Crystal record: ZrSn6 (Fm-3m)

This crystal was modelled from ZrIn6 (Fm-3m; itself a constructed crystal) by replacing In by Sn.

r2SCAN: meta-GGA DFT (our DFT code), gave the structure
HSE06: hybrid DFT (our DFT code), at the r2SCAN geometry
PBEsol: plane-wave DFT (our DFT code), relaxed for itself

Computing times, on virtual CPUs of a shared AMD EPYC server
Method | k-points | One run
r2SCAN (our DFT code) | 7×7×7 | 35 s on 1 CPU
PBEsol (our DFT code) | 7×7×7 | 23 s on 1 CPU
rSCAN (GPAW) | 7×7×7 | not given
MS-PBEl (VASP) | 7×7×7 | not given
HSE06 (our DFT code) | 6×6×6 | 32 s on 6 CPUs
One run is the wall time to compute the 7-atom cell from scratch, at fixed geometry with those k-points, plus any analysis of its bands, orbitals and charges, which differs between methods.

A machine-learned potential finds that this structure, once disturbed, distorts and gains at least 13 meV per atom. HSE06 tends to make a metal's bands too wide and its moments too large, so a GGA is often nearer to measurement. The density of states is a broadened average over interpolated bands, and can be 20% or more from the value at the Fermi level itself. A review of the runs doubts the density of states from r2SCAN (our DFT code), PBEsol (our DFT code), rSCAN (GPAW), MS-PBEl (VASP) and HSE06 (our DFT code), as the k-mesh, or the interpolation on it, may be too coarse.

The crystal is cubic (Fm-3m). Its primitive cell in JSON:
{"lattice_angstrom": [[0.0, 4.5401, 4.5401], [4.5401, 0.0, 4.5401], [4.5401, 4.5401, 0.0]], "species": ["Zr", "Sn", "Sn", "Sn", "Sn", "Sn", "Sn"], "fractional": [[0.0, 0.0, 0.0], [0.5, 0.0, 0.0], [0.5, 0.0, 0.5], [0.0, 0.5, 0.5], [0.0, 0.5, 0.0], [0.5, 0.5, 0.0], [0.0, 0.0, 0.5]]}

At 0 K, PBEsol finds no imaginary vibration at the zone centre, though the machine-learned potential MACE-MPA-0 finds a vibration that is very soft or unstable. In r2SCAN it is unstable against its elements.

Formation energy (eV/atom): r2SCAN gives 0.024, PBEsol gives −0.122
Volume per atom (Å³): r2SCAN gives 26.74, PBEsol gives 26.09
Bulk modulus (GPa): PBEsol gives 66
Density of states at E_F (states/eV per atom): r2SCAN gives 0.66, HSE06 gives 0.38, PBEsol gives 0.69

It has no band gap in r2SCAN, and the states at the Fermi level are mainly Sn p and Zr d. It has none in HSE06 either. With 9×9×9 k-points in place of 7×7×7, r2SCAN gives a density of states at E_F of 0.52 states/eV per atom.